Relaxed point defects in ZrGaTe3 (R-3)

Each is one defect in a periodic cell, named by the atoms that it adds and removes. Nearby atoms may have rearranged, and its site needn't be the most stable one. Unless it was free, the lattice is the bulk crystal's, which may come from another functional.

One Ga vacancy (Ga9Te30Zr10, charge -1), loosely relaxed in r2SCAN+rVV10:
49
Lattice="0 -8.2991 -6.8778 10.7808 -6.2243 0 -3.5936 -10.3738 6.8778" pbc="T T T"
Zr 3.604 -10.307 -6.773
Te 9.608 -16.564 -5.298
Te 9.592 -12.478 -5.25
Te 2.383 -8.311 -5.223
Te 6.185 -14.519 -5.044
Te 2.293 -12.287 -5.022
Te 5.935 -10.499 -5.026
Te 8.494 -14.696 -1.856
Te 8.19 -18.727 -1.812
Te 4.862 -16.464 -1.792
Te 1.261 -14.725 -1.806
Te 4.604 -12.455 -1.828
Te 1.26 -10.259 -1.803
Te 8.459 -10.263 -1.804
Te 4.903 -8.414 -1.811
Te 1.008 -6.196 -1.809
Ga 3.595 -18.687 -1.151
Ga -0.025 -12.509 -1.202
Ga 7.169 -12.502 -1.203
Ga 3.579 -6.212 -1.197
Zr 7.21 -16.619 -0.047
Zr 3.56 -14.515 0.003
Zr 3.595 -10.357 -0.048
Zr 0.018 -8.284 -0.01
Zr -0.062 -4.106 0.043
Zr 3.653 -22.777 0.059
Zr 7.123 -20.801 0.111
Zr -0.033 -16.715 0.078
Zr 7.259 -8.327 0.075
Ga 3.612 -18.64 1.226
Ga -0.012 -12.464 1.181
Ga 7.206 -12.434 1.172
Ga 3.632 -6.151 1.186
Te 2.336 -8.416 1.748
Te 6.179 -18.655 1.839
Te 2.297 -16.425 1.834
Te -1.285 -14.684 1.824
Te 5.916 -14.669 1.753
Te 2.569 -12.434 1.781
Te -1.282 -10.228 1.8
Te 5.89 -10.237 1.813
Te -1.019 -6.231 1.819
Te 4.623 -16.582 5.064
Te 1.292 -14.351 5.126
Te -2.275 -12.592 5.063
Te 4.882 -12.585 5.063
Te 1.036 -10.383 5.084
Te -2.333 -8.17 5.089
Ga 7.182 -16.625 5.613

One Ga vacancy (Ga9Te30Zr10, charge -3), relaxed in r2SCAN+rVV10:
49
Lattice="0 -8.2991 -6.8778 10.7808 -6.2243 0 -3.5936 -10.3738 6.8778" pbc="T T T"
Te 9.554 -16.636 -5.272
Te 2.459 -8.279 -5.256
Te 9.548 -12.395 -5.248
Te 6.172 -14.538 -5.054
Te 2.3 -12.301 -5.057
Te 5.886 -10.56 -5.1
Te 8.206 -18.661 -1.86
Te 1.298 -14.655 -1.851
Te 8.463 -10.255 -1.874
Te 4.868 -8.433 -1.87
Te 1.013 -6.236 -1.852
Te 4.837 -16.487 -1.769
Te 8.485 -14.67 -1.833
Te 4.637 -12.468 -1.808
Te 1.27 -10.23 -1.811
Ga 3.556 -18.736 -1.182
Ga -0.013 -12.45 -1.231
Ga 7.207 -12.441 -1.187
Ga 3.594 -6.193 -1.25
Zr 3.65 -10.36 -0.068
Zr 0.003 -4.084 -0.055
Zr 7.185 -20.81 -0.005
Zr -0.039 -16.628 -0.038
Zr 7.186 -16.644 -0.039
Zr 3.536 -14.544 0.025
Zr 0 -8.254 -0.006
Zr 7.234 -8.269 -0.025
Ga -0.017 -12.461 1.14
Ga 3.634 -6.164 1.125
Ga 3.59 -18.721 1.194
Ga 7.204 -12.443 1.183
Te 2.352 -8.41 1.722
Te 6.17 -18.668 1.798
Te 2.314 -16.484 1.817
Te -1.272 -14.655 1.811
Te 5.917 -14.664 1.765
Te 2.555 -12.432 1.765
Te -1.292 -10.231 1.782
Te 5.89 -10.24 1.8
Te -1.011 -6.231 1.806
Te 1.298 -14.353 5.038
Te 4.888 -12.597 4.999
Te 1.02 -10.36 4.998
Te 4.727 -16.62 5.19
Te -2.358 -12.522 5.177
Te -2.365 -8.26 5.206
Zr 3.642 -14.568 6.826
Ga -3.574 -10.366 6.846
Zr -0.05 -12.419 6.856

One Ga vacancy (Ga9Te30Zr10, charge -2, atomic moments summing to 0.6 μB), relaxed in r2SCAN+rVV10:
49
Lattice="0 -8.2991 -6.8778 10.7808 -6.2243 0 -3.5936 -10.3738 6.8778" pbc="T T T"
Te 2.394 -8.299 -5.25
Te 9.58 -16.621 -5.247
Te 9.569 -12.439 -5.245
Te 6.169 -14.53 -5.068
Te 2.305 -12.304 -5.065
Te 5.9 -10.536 -5.098
Te 8.2 -18.678 -1.857
Te 8.463 -10.249 -1.857
Te 4.896 -8.435 -1.856
Te 1.008 -6.222 -1.851
Te 4.847 -16.478 -1.78
Te 1.293 -14.67 -1.844
Te 8.484 -14.681 -1.842
Te 4.625 -12.472 -1.816
Te 1.273 -10.234 -1.813
Ga 3.565 -18.721 -1.191
Ga -0.018 -12.46 -1.229
Ga 7.199 -12.458 -1.202
Ga 3.584 -6.217 -1.246
Zr 3.634 -10.366 -0.068
Zr 7.186 -20.804 -0.008
Zr -0.054 -16.631 -0.049
Zr 7.19 -16.633 -0.041
Zr 3.555 -14.537 0.017
Zr 0 -8.269 -0.011
Zr 7.251 -8.267 -0.008
Zr -0.001 -4.09 -0.048
Ga -0.01 -12.444 1.148
Ga 3.625 -6.177 1.134
Ga 3.6 -18.687 1.189
Ga 7.206 -12.44 1.175
Te 2.344 -8.422 1.727
Te 6.176 -18.682 1.792
Te 2.291 -16.47 1.805
Te -1.277 -14.654 1.794
Te 5.914 -14.668 1.761
Te 2.564 -12.432 1.765
Te -1.293 -10.22 1.79
Te 5.899 -10.23 1.787
Te -1.01 -6.222 1.799
Te 1.284 -14.369 5.036
Te 4.884 -12.595 5.01
Te 1.019 -10.375 5.017
Te 4.795 -16.603 5.197
Te -2.378 -12.468 5.185
Te -2.392 -8.279 5.19
Zr 3.626 -14.551 6.831
Zr -0.037 -12.436 6.857
Ga -3.574 -10.361 6.852

One Zr vacancy (Ga10Te30Zr9, charge -2), loosely relaxed in r2SCAN+rVV10:
49
Lattice="0 -8.2991 -6.8778 10.7808 -6.2243 0 -3.5936 -10.3738 6.8778" pbc="T T T"
Ga -0.035 -8.27 -5.667
Te 9.513 -16.745 -5.125
Te 6.17 -14.537 -5.1
Te 2.315 -12.367 -5.123
Te 9.458 -12.284 -5.06
Te 5.875 -10.521 -5.085
Te 2.547 -8.276 -5.073
Te 1.44 -10.326 -1.968
Te 8.547 -14.769 -1.857
Te 0.932 -6.213 -1.884
Te 8.238 -18.676 -1.792
Te 4.875 -16.445 -1.754
Te 1.308 -14.67 -1.795
Te 8.423 -10.308 -1.784
Te 4.864 -8.394 -1.794
Te 4.717 -12.437 -1.72
Ga 7.295 -12.656 -1.264
Ga 3.559 -18.651 -1.215
Ga 0.101 -12.386 -1.2
Ga 3.411 -6.191 -1.216
Zr 0.025 -4.239 -0.065
Zr 7.177 -20.69 0.041
Zr -0.01 -16.596 -0.01
Zr 7.291 -16.591 0.007
Zr 3.581 -14.508 0.038
Zr 3.5 -10.312 -0.02
Zr 7.184 -8.278 -0.014
Zr 3.535 -2.079 0.004
Ga 3.582 -18.682 1.164
Ga -0.104 -12.275 1.178
Ga 3.586 -6.404 1.172
Ga 7.366 -12.422 1.336
Te 5.926 -10.282 1.732
Te 6.124 -18.67 1.838
Te 2.305 -16.455 1.837
Te -1.27 -14.61 1.761
Te 5.956 -14.614 1.793
Te 2.516 -12.448 1.787
Te -0.936 -6.262 1.782
Te -1.384 -10.182 1.921
Te 2.365 -8.536 1.893
Te 4.628 -16.591 5.039
Te -2.326 -12.585 5.031
Te 1.248 -14.386 5.103
Te 4.865 -12.581 5.057
Te 0.993 -10.369 5.066
Te -2.329 -8.121 5.108
Ga 7.197 -16.593 5.704
Zr 3.572 -14.51 6.849

One Zr vacancy (Ga10Te30Zr9, charge -4), loosely relaxed in r2SCAN+rVV10:
49
Lattice="0 -8.2991 -6.8778 10.7808 -6.2243 0 -3.5936 -10.3738 6.8778" pbc="T T T"
Ga -0.044 -8.264 -5.692
Te 9.522 -16.716 -5.109
Te 6.16 -14.523 -5.081
Te 2.359 -12.346 -5.119
Te 9.458 -12.282 -5.061
Te 5.874 -10.521 -5.093
Te 2.543 -8.284 -5.103
Te 8.529 -14.806 -1.855
Te 1.388 -10.278 -1.903
Te 0.976 -6.142 -1.919
Te 8.242 -18.698 -1.771
Te 4.886 -16.476 -1.77
Te 1.303 -14.669 -1.79
Te 4.649 -12.477 -1.767
Te 4.875 -8.408 -1.797
Te 8.418 -10.305 -1.711
Ga 3.567 -18.652 -1.206
Ga 7.193 -12.742 -1.165
Ga 0.111 -12.385 -1.205
Ga 3.426 -6.202 -1.208
Zr 0.003 -16.598 -0.051
Zr 7.169 -20.666 0.037
Zr 7.297 -16.551 -0.004
Zr 3.637 -14.515 0.032
Zr 3.504 -10.33 -0.024
Zr 7.189 -8.333 0.021
Zr 0.013 -4.25 -0.03
Zr 7.161 -4.175 -0.01
Zr 3.506 -2.089 0.003
Ga 3.568 -18.7 1.162
Ga -0.101 -12.296 1.17
Ga 7.454 -12.295 1.173
Ga 3.582 -6.406 1.168
Te -1.256 -14.633 1.721
Te 5.968 -14.579 1.718
Te 6.11 -18.67 1.825
Te 2.291 -16.473 1.815
Te 2.528 -12.467 1.783
Te 5.919 -10.252 1.78
Te -1.411 -10.248 1.939
Te 2.357 -8.548 1.864
Te -0.878 -6.171 1.855
Te 4.613 -16.589 5.06
Te 1.25 -14.391 5.114
Te -2.321 -12.554 5.053
Te 4.865 -12.587 5.069
Te 1.008 -10.386 5.068
Te -2.34 -8.122 5.099
Ga 7.192 -16.574 5.694

One Zr vacancy (Ga10Te30Zr9, charge -1, atomic moments summing to 0.6 μB), loosely relaxed in r2SCAN+rVV10:
49
Lattice="0 -8.2991 -6.8778 10.7808 -6.2243 0 -3.5936 -10.3738 6.8778" pbc="T T T"
Zr 3.533 -10.346 -6.87
Ga -0.035 -8.256 -5.689
Te 9.502 -16.729 -5.122
Te 6.144 -14.555 -5.096
Te 2.318 -12.374 -5.107
Te 9.448 -12.276 -5.063
Te 5.87 -10.531 -5.091
Te 2.541 -8.279 -5.066
Te 1.438 -10.31 -1.961
Te 0.93 -6.21 -1.887
Te 8.238 -18.661 -1.801
Te 4.873 -16.451 -1.754
Te 8.559 -14.779 -1.845
Te 1.302 -14.663 -1.795
Te 8.42 -10.319 -1.803
Te 4.856 -8.373 -1.795
Te 4.726 -12.452 -1.734
Ga 7.296 -12.668 -1.305
Ga 3.56 -18.655 -1.202
Ga 0.091 -12.377 -1.191
Ga 3.403 -6.185 -1.249
Zr 7.17 -20.687 0.025
Zr -0.01 -16.585 -0.001
Zr 7.283 -16.602 0.027
Zr 3.572 -14.529 0.037
Zr 3.512 -10.351 -0.029
Zr 7.191 -8.295 -0.019
Zr 0.011 -4.21 -0.047
Ga 3.586 -18.688 1.178
Ga -0.106 -12.272 1.195
Ga 3.574 -6.392 1.218
Ga 7.393 -12.452 1.323
Te 5.944 -10.31 1.722
Te 6.133 -18.676 1.848
Te 2.31 -16.456 1.845
Te -1.281 -14.609 1.76
Te 5.959 -14.613 1.795
Te 2.513 -12.441 1.793
Te -0.904 -6.26 1.786
Te -1.379 -10.167 1.924
Te 2.395 -8.542 1.901
Te 4.624 -16.594 5.043
Te -2.329 -12.574 5.044
Te 1.227 -14.396 5.102
Te 4.852 -12.588 5.05
Te 0.997 -10.366 5.058
Te -2.318 -8.108 5.098
Ga 7.196 -16.571 5.678
Zr 3.585 -14.512 6.85

One Zr vacancy (Ga10Te30Zr9, charge -3, atomic moments summing to 0.6 μB), loosely relaxed in r2SCAN+rVV10:
49
Lattice="0 -8.2991 -6.8778 10.7808 -6.2243 0 -3.5936 -10.3738 6.8778" pbc="T T T"
Ga -0.038 -8.261 -5.692
Te 9.52 -16.717 -5.118
Te 6.166 -14.532 -5.092
Te 2.349 -12.36 -5.13
Te 9.456 -12.284 -5.063
Te 5.872 -10.519 -5.089
Te 2.541 -8.278 -5.097
Te 8.533 -14.81 -1.854
Te 1.427 -10.305 -1.924
Te 0.963 -6.144 -1.935
Te 8.244 -18.7 -1.781
Te 4.868 -16.462 -1.761
Te 1.299 -14.663 -1.782
Te 4.658 -12.459 -1.765
Te 4.869 -8.404 -1.784
Te 8.414 -10.324 -1.718
Ga 3.562 -18.655 -1.208
Ga 7.197 -12.748 -1.179
Ga 0.101 -12.384 -1.193
Ga 3.42 -6.195 -1.207
Zr 7.166 -20.67 0.036
Zr 0.004 -16.602 -0.042
Zr 7.273 -16.57 -0.007
Zr 3.627 -14.505 0.04
Zr 3.519 -10.33 -0.005
Zr 7.19 -8.32 0.003
Zr 0.004 -4.221 -0.036
Zr 7.169 -4.159 -0.014
Zr 3.518 -2.084 0.01
Ga 3.565 -18.691 1.162
Ga -0.103 -12.288 1.185
Ga 7.454 -12.312 1.193
Ga 3.586 -6.417 1.176
Te -1.264 -14.623 1.741
Te 5.971 -14.58 1.726
Te 6.105 -18.682 1.829
Te 2.295 -16.46 1.817
Te 2.524 -12.465 1.787
Te 5.931 -10.268 1.779
Te -0.867 -6.204 1.824
Te -1.422 -10.229 1.948
Te 2.36 -8.553 1.875
Te -2.312 -12.558 5.042
Te 4.619 -16.589 5.054
Te 1.246 -14.391 5.113
Te 4.864 -12.584 5.061
Te 1.001 -10.38 5.067
Te -2.333 -8.111 5.099
Ga 7.196 -16.571 5.689

One Te vacancy (Ga10Te29Zr10, charge +2), relaxed in r2SCAN+rVV10:
49
Lattice="0 -8.2991 -6.8778 10.7808 -6.2243 0 -3.5936 -10.3738 6.8778" pbc="T T T"
Zr 3.516 -10.308 -6.791
Ga 0.433 -8.986 -5.998
Te 6.233 -14.501 -5.084
Te 5.972 -10.595 -5.133
Te 9.456 -16.813 -4.999
Te 2.324 -12.322 -5.021
Te 2.694 -8.269 -4.974
Te 8.311 -18.531 -1.925
Te 1.34 -14.7 -1.887
Te 0.915 -6.213 -1.857
Te 4.892 -16.491 -1.783
Te 8.496 -14.697 -1.801
Te 4.608 -12.472 -1.824
Te 8.463 -10.27 -1.775
Te 1.327 -10.198 -1.814
Te 4.89 -8.452 -1.842
Ga 3.575 -18.716 -1.183
Ga 0.124 -12.467 -1.181
Ga 7.151 -12.514 -1.17
Ga 3.46 -6.294 -1.192
Zr 7.378 -20.444 -0.208
Zr 0.095 -16.584 -0.079
Zr 7.174 -16.536 0.021
Zr 3.629 -14.527 0.01
Zr 3.6 -10.385 -0.009
Zr 7.143 -8.365 -0.003
Zr 0.04 -8.299 0.051
Zr -0.011 -4.143 0.052
Ga 3.625 -18.69 1.201
Ga 0.026 -12.418 1.198
Ga 7.249 -12.418 1.22
Ga 3.65 -6.194 1.174
Te -1.3 -14.686 1.729
Te 6.207 -18.759 1.797
Te 2.293 -16.472 1.817
Te 5.918 -14.683 1.824
Te 2.608 -12.463 1.824
Te -1.271 -10.23 1.84
Te 2.365 -8.439 1.81
Te 5.91 -10.222 1.861
Te -0.982 -6.247 1.868
Te 1.032 -14.35 4.922
Te 4.507 -16.607 5.004
Te 1.016 -10.407 5.04
Te -2.289 -8.082 5.021
Te 4.904 -12.704 5.23
Te -2.428 -12.384 5.287
Ga 6.855 -16.09 5.882
Zr 3.166 -14.559 6.63

One interstitial Ga atom (Ga11Te30Zr10, charge +1), loosely relaxed in r2SCAN+rVV10:
51
Lattice="0 -8.2991 -6.8778 10.7808 -6.2243 0 -3.5936 -10.3738 6.8778" pbc="T T T"
Ga 0.123 -8.183 -5.703
Te 9.529 -16.669 -5.202
Te 2.37 -12.362 -5.15
Te 6.168 -14.537 -5.05
Te 5.922 -10.511 -5.101
Te 9.468 -12.311 -5.009
Te 2.631 -8.332 -5.015
Ga 0.004 -12.418 -3.801
Te 1.037 -6.236 -1.882
Te 4.882 -16.435 -1.752
Te 8.489 -14.686 -1.817
Te 4.594 -12.47 -1.786
Te 8.416 -10.268 -1.814
Te 4.884 -8.458 -1.829
Te 8.054 -18.677 -1.733
Te 1.365 -14.804 -1.74
Te 1.341 -10.148 -1.729
Ga -0.036 -12.512 -1.343
Ga 3.589 -18.694 -1.166
Ga 7.175 -12.51 -1.195
Ga 3.591 -6.205 -1.205
Zr 0.008 -4.166 -0.2
Zr 0.06 -20.682 -0.037
Zr -0.004 -16.593 0.03
Zr 7.16 -16.586 0.038
Zr 3.606 -10.412 0.025
Zr 0.038 -8.334 -0.009
Zr 7.102 -8.277 -0.031
Zr 7.165 -20.752 0.068
Zr 3.61 -14.549 0.093
Ga 0.019 -12.418 1.06
Ga 3.632 -18.619 1.216
Ga 7.059 -12.394 1.177
Ga 3.628 -6.367 1.165
Te -1.084 -6.219 1.726
Te -1.26 -14.637 1.788
Te 2.557 -12.439 1.821
Te -1.26 -10.218 1.794
Te 6.18 -18.662 1.887
Te 2.296 -16.46 1.896
Te 5.905 -14.655 1.881
Te 5.881 -10.171 1.876
Te 2.283 -8.467 1.862
Te -2.282 -12.557 5.024
Te 4.62 -16.613 5.074
Te 1.281 -14.377 5.067
Te 4.873 -12.612 5.067
Te 1.018 -10.371 5.059
Te -2.315 -8.133 5.108
Ga 7.176 -16.601 5.683
Zr 3.61 -14.514 6.859

One interstitial Ga atom (Ga11Te30Zr10, charge +3), loosely relaxed in r2SCAN+rVV10:
51
Lattice="0 -8.2991 -6.8778 10.7808 -6.2243 0 -3.5936 -10.3738 6.8778" pbc="T T T"
Ga -0.024 -8.273 -5.749
Te 6.119 -14.486 -5.237
Te 2.271 -12.374 -5.173
Te 9.448 -16.74 -5.148
Te 9.476 -12.273 -5.125
Te 5.927 -10.491 -5.14
Te 2.571 -8.313 -5.119
Ga 3.597 -14.522 -3.754
Te 8.183 -18.651 -1.872
Te 8.365 -14.689 -1.933
Te 8.418 -10.236 -1.926
Te 4.907 -8.457 -1.914
Te 0.788 -6.231 -1.933
Te 4.767 -16.442 -1.761
Te 1.29 -14.628 -1.844
Te 4.569 -12.426 -1.848
Te 1.238 -10.155 -1.836
Ga -0.025 -12.376 -1.284
Ga 3.49 -18.745 -1.249
Ga 7.164 -12.457 -1.231
Ga 4.707 -6.199 -0.585
Zr 7.182 -16.61 -0.053
Zr 3.585 -10.367 -0.072
Zr 7.177 -8.366 -0.099
Zr -0.166 -4.159 -0.083
Zr 0.051 -20.671 -0.041
Zr 7.202 -20.71 -0.014
Zr -0.045 -16.585 0.002
Zr -0.203 -8.286 -0.04
Zr 3.556 -14.485 0.126
Ga 2.413 -6.199 0.055
Ga -0.007 -12.427 1.11
Ga 7.109 -12.417 1.148
Ga 3.639 -18.583 1.158
Te 2.259 -8.34 1.643
Te 6.178 -18.643 1.803
Te 2.266 -16.427 1.828
Te 5.892 -14.661 1.791
Te -1.284 -14.647 1.779
Te 2.557 -12.359 1.811
Te -1.36 -10.229 1.782
Te 5.836 -10.176 1.788
Te -1.104 -6.22 1.809
Te 4.628 -16.592 5.035
Te 1.336 -14.316 5.003
Te 4.939 -12.534 4.957
Te 0.957 -10.348 4.976
Te -2.307 -12.658 5.06
Te -2.324 -8.156 5.082
Ga 7.196 -16.651 5.591
Zr 3.645 -14.397 6.729

One interstitial Ga atom (Ga11Te30Zr10, charge -1, atomic moments summing to 1.2 μB), loosely relaxed in r2SCAN+rVV10:
51
Lattice="0 -8.2991 -6.8778 10.7808 -6.2243 0 -3.5936 -10.3738 6.8778" pbc="T T T"
Zr 3.714 -10.555 -6.807
Ga 0.108 -8.229 -5.67
Te 9.55 -16.676 -5.057
Te 9.524 -12.277 -5.083
Te 2.677 -8.284 -5.08
Te 6.282 -14.575 -4.969
Te 6.036 -10.43 -5.046
Te 2.172 -12.077 -4.771
Te 1.037 -6.227 -1.961
Te 8.232 -18.654 -1.823
Te 4.875 -16.441 -1.779
Te 1.308 -14.631 -1.825
Te 8.529 -14.633 -1.797
Te 4.668 -12.409 -1.829
Te 8.536 -10.209 -1.803
Te 4.95 -8.415 -1.782
Te 1.278 -10.158 -1.749
Ga 3.683 -6.167 -1.444
Ga 3.604 -18.705 -1.184
Ga 0.014 -12.418 -1.182
Ga 7.244 -12.41 -1.183
Zr 7.196 -20.761 0
Zr 0.035 -16.62 -0.047
Zr 7.233 -16.579 -0.039
Zr 3.623 -14.464 -0.022
Zr 3.626 -10.354 -0.044
Zr 7.31 -8.33 0.041
Zr 7.101 -4.179 0.018
Zr 0.026 -8.186 0.103
Zr 0.073 -4.236 0.092
Ga 2.175 -6.181 0.693
Ga 4.356 -4.922 0.801
Ga 3.705 -18.591 1.189
Ga 0.024 -12.366 1.193
Ga 7.15 -12.412 1.187
Te -1.224 -14.634 1.72
Te 6.253 -18.645 1.812
Te 2.353 -16.413 1.775
Te 5.917 -14.657 1.776
Te 2.604 -12.41 1.778
Te -1.297 -10.188 1.846
Te 5.9 -10.196 1.841
Te 2.346 -8.51 1.836
Te -1.104 -6.217 1.911
Te 1.383 -14.316 4.798
Te 4.655 -16.601 5.104
Te -2.231 -12.671 5.101
Te 4.902 -12.611 5.066
Te 1.045 -10.423 5.091
Te -2.304 -8.196 5.119
Ga 7.233 -16.717 5.713

One interstitial Ga atom (Ga11Te30Zr10, charge +2, atomic moments summing to 0.7 μB), loosely relaxed in r2SCAN+rVV10:
51
Lattice="0 -8.2991 -6.8778 10.7808 -6.2243 0 -3.5936 -10.3738 6.8778" pbc="T T T"
Ga -0.026 -8.29 -5.754
Te 9.439 -16.748 -5.152
Te 6.174 -14.488 -5.243
Te 2.248 -12.322 -5.195
Te 9.485 -12.282 -5.126
Te 5.911 -10.51 -5.147
Te 2.561 -8.319 -5.111
Ga 3.622 -14.5 -3.729
Te 8.181 -18.646 -1.863
Te 8.376 -14.699 -1.925
Te 1.24 -10.181 -1.85
Te 8.436 -10.235 -1.925
Te 4.89 -8.457 -1.899
Te 0.82 -6.232 -1.93
Te 1.264 -14.629 -1.818
Te 4.585 -12.43 -1.827
Te 4.787 -16.445 -1.749
Ga -0.041 -12.379 -1.261
Ga 3.488 -18.728 -1.241
Ga 7.186 -12.459 -1.231
Ga 4.69 -6.202 -0.554
Zr 3.569 -10.362 -0.074
Zr 7.187 -8.353 -0.119
Zr -0.122 -4.138 -0.09
Zr 7.18 -20.724 -0.014
Zr -0.06 -16.584 -0.003
Zr 7.195 -16.606 -0.034
Zr -0.161 -8.267 -0.045
Zr 3.556 -14.497 0.117
Ga 2.413 -6.196 0.096
Ga -0.01 -12.421 1.126
Ga 7.118 -12.396 1.144
Ga 3.614 -18.615 1.152
Te 2.245 -8.369 1.646
Te 6.154 -18.65 1.792
Te 2.264 -16.443 1.82
Te -1.285 -14.648 1.779
Te 5.899 -14.639 1.783
Te 2.554 -12.366 1.813
Te -1.354 -10.216 1.789
Te 5.84 -10.168 1.774
Te -1.098 -6.209 1.797
Te 4.624 -16.592 4.99
Te 1.324 -14.33 5.006
Te -2.307 -12.631 5.008
Te 4.935 -12.527 4.963
Te 0.955 -10.345 4.975
Te -2.336 -8.152 5.069
Ga 7.183 -16.647 5.606
Zr 3.633 -14.429 6.72
Zr 0.024 -12.38 6.825

One interstitial Zr atom (Ga10Te30Zr11, charge +2), loosely relaxed in r2SCAN+rVV10:
51
Lattice="0 -8.2991 -6.8778 10.7808 -6.2243 0 -3.5936 -10.3738 6.8778" pbc="T T T"
Zr 3.587 -10.366 -6.758
Ga -0.133 -8.295 -5.718
Te 9.505 -16.798 -5.084
Te 6.196 -14.52 -5.064
Te 2.296 -12.436 -5.097
Te 9.452 -12.284 -5.059
Te 6.015 -10.438 -5.127
Te 2.5 -8.216 -5.075
Zr 3.597 -10.373 -3.468
Te 8.146 -18.697 -1.879
Te 1.339 -14.731 -1.896
Te 8.524 -14.683 -1.87
Te 4.699 -12.528 -1.865
Te 8.475 -10.165 -1.853
Te 0.993 -6.225 -1.866
Te 4.861 -16.488 -1.801
Te 1.176 -10.309 -1.811
Te 4.894 -8.311 -1.835
Ga 3.525 -18.714 -1.229
Ga -0.1 -12.628 -1.2
Ga 7.334 -12.441 -1.214
Ga 3.509 -6.051 -1.202
Zr 3.604 -10.387 -0.179
Zr 0.023 -16.564 -0.102
Zr 7.195 -16.607 -0.053
Zr -0.006 -4.126 -0.105
Zr 7.189 -20.74 -0.008
Zr 3.582 -14.558 0.041
Zr -0.037 -8.229 0.039
Zr 7.203 -8.319 0.052
Ga 3.706 -18.493 1.139
Ga 3.679 -6.402 1.148
Ga 0.071 -12.415 1.17
Ga 7.133 -12.417 1.158
Te -1.257 -14.645 1.743
Te 6.24 -18.646 1.819
Te 2.261 -16.395 1.835
Te 5.926 -14.668 1.77
Te 2.618 -12.424 1.763
Te -1.262 -10.227 1.765
Te 5.847 -10.222 1.783
Te 2.312 -8.517 1.752
Te -1.053 -6.201 1.765
Te -2.255 -12.601 5.037
Te 4.647 -16.613 5.056
Te 1.286 -14.312 5.07
Te 4.863 -12.597 5.051
Te 0.978 -10.4 5.058
Te -2.322 -8.156 5.056
Ga 7.244 -16.632 5.665
Zr 3.634 -14.592 6.786

One interstitial Zr atom (Ga10Te30Zr11, charge +4), loosely relaxed in r2SCAN+rVV10:
51
Lattice="0 -8.2991 -6.8778 10.7808 -6.2243 0 -3.5936 -10.3738 6.8778" pbc="T T T"
Ga -0.127 -8.289 -5.729
Te 2.339 -12.356 -5.164
Te 5.944 -10.46 -5.177
Te 2.54 -8.292 -5.155
Te 9.526 -16.795 -5.083
Te 9.456 -12.273 -5.06
Te 6.206 -14.524 -5.032
Zr 3.595 -10.377 -3.47
Te 8.142 -18.677 -1.888
Te 1.346 -14.705 -1.896
Te 8.511 -14.704 -1.87
Te 8.443 -10.176 -1.854
Te 0.986 -6.226 -1.905
Te 4.856 -16.473 -1.777
Te 4.656 -12.46 -1.784
Te 1.244 -10.286 -1.757
Te 4.854 -8.396 -1.782
Ga 3.562 -18.746 -1.227
Ga -0.104 -12.619 -1.208
Ga 7.322 -12.458 -1.197
Ga 3.489 -6.112 -1.217
Zr 0.016 -16.523 -0.113
Zr -0.05 -4.149 -0.136
Zr 7.195 -20.731 -0.023
Zr 7.19 -16.617 -0.027
Zr -0.068 -8.211 0.009
Zr 3.584 -14.596 0.06
Zr 3.573 -10.377 0.125
Zr 7.238 -8.298 0.072
Ga 3.711 -18.501 1.146
Ga 3.705 -6.343 1.149
Ga 0.04 -12.379 1.166
Ga 7.136 -12.443 1.187
Te -1.252 -14.648 1.73
Te 6.242 -18.668 1.833
Te 2.257 -16.42 1.839
Te 5.906 -14.676 1.798
Te 2.577 -12.465 1.83
Te -1.267 -10.196 1.791
Te 5.898 -10.217 1.837
Te 2.283 -8.438 1.804
Te -1.035 -6.188 1.761
Te 1.315 -14.384 5.011
Te -2.302 -12.6 4.987
Te 4.875 -12.625 5.033
Te 1.026 -10.355 4.992
Te -2.304 -8.143 5.026
Te 4.635 -16.629 5.057
Ga 7.243 -16.598 5.643
Zr 0.028 -12.447 6.694
Zr 3.661 -14.608 6.811

One interstitial Zr atom (Ga10Te30Zr11, charge -2), relaxed in r2SCAN+rVV10:
51
Lattice="0 -8.2991 -6.8778 10.7808 -6.2243 0 -3.5936 -10.3738 6.8778" pbc="T T T"
Zr 3.546 -10.384 -6.718
Ga -0.091 -8.334 -5.664
Te 6.195 -14.546 -5.065
Te 2.287 -12.465 -5.059
Te 9.489 -12.296 -5.06
Te 6.017 -10.529 -5.084
Te 9.491 -16.796 -5.036
Te 2.504 -8.18 -5.04
Zr 3.598 -10.374 -3.469
Te 8.13 -18.675 -1.877
Te 1.284 -14.655 -1.909
Te 8.485 -14.679 -1.876
Te 4.688 -12.571 -1.894
Te 1.181 -10.221 -1.852
Te 8.484 -10.178 -1.902
Te 4.907 -8.287 -1.877
Te 1 -6.204 -1.877
Te 4.841 -16.487 -1.83
Ga -0.1 -12.511 -1.25
Ga 7.284 -12.415 -1.273
Ga 3.54 -18.699 -1.176
Ga 3.523 -6.073 -1.205
Zr 3.649 -10.367 -0.215
Zr 0.095 -16.539 -0.056
Zr -0.03 -4.119 -0.064
Zr 7.208 -20.783 -0.031
Zr 7.171 -16.556 -0.027
Zr 3.505 -14.584 0.004
Zr 7.228 -8.332 0.003
Zr -0.057 -8.188 0.015
Ga 0.058 -12.417 1.122
Ga 7.139 -12.417 1.096
Ga 3.671 -6.383 1.145
Ga 3.698 -18.609 1.196
Te 2.606 -12.411 1.728
Te 2.309 -8.524 1.742
Te 6.248 -18.667 1.817
Te 5.891 -14.651 1.77
Te -1.243 -14.633 1.772
Te -1.261 -10.219 1.761
Te 5.85 -10.226 1.783
Te -1.074 -6.176 1.803
Te 2.316 -16.465 1.861
Te 4.676 -16.643 5.012
Te -2.251 -12.591 5.04
Te 1.289 -14.302 5.083
Te 4.861 -12.598 5.061
Te 0.992 -10.414 5.096
Te -2.291 -8.168 5.052
Ga 7.242 -16.626 5.724
Zr 3.659 -14.635 6.802
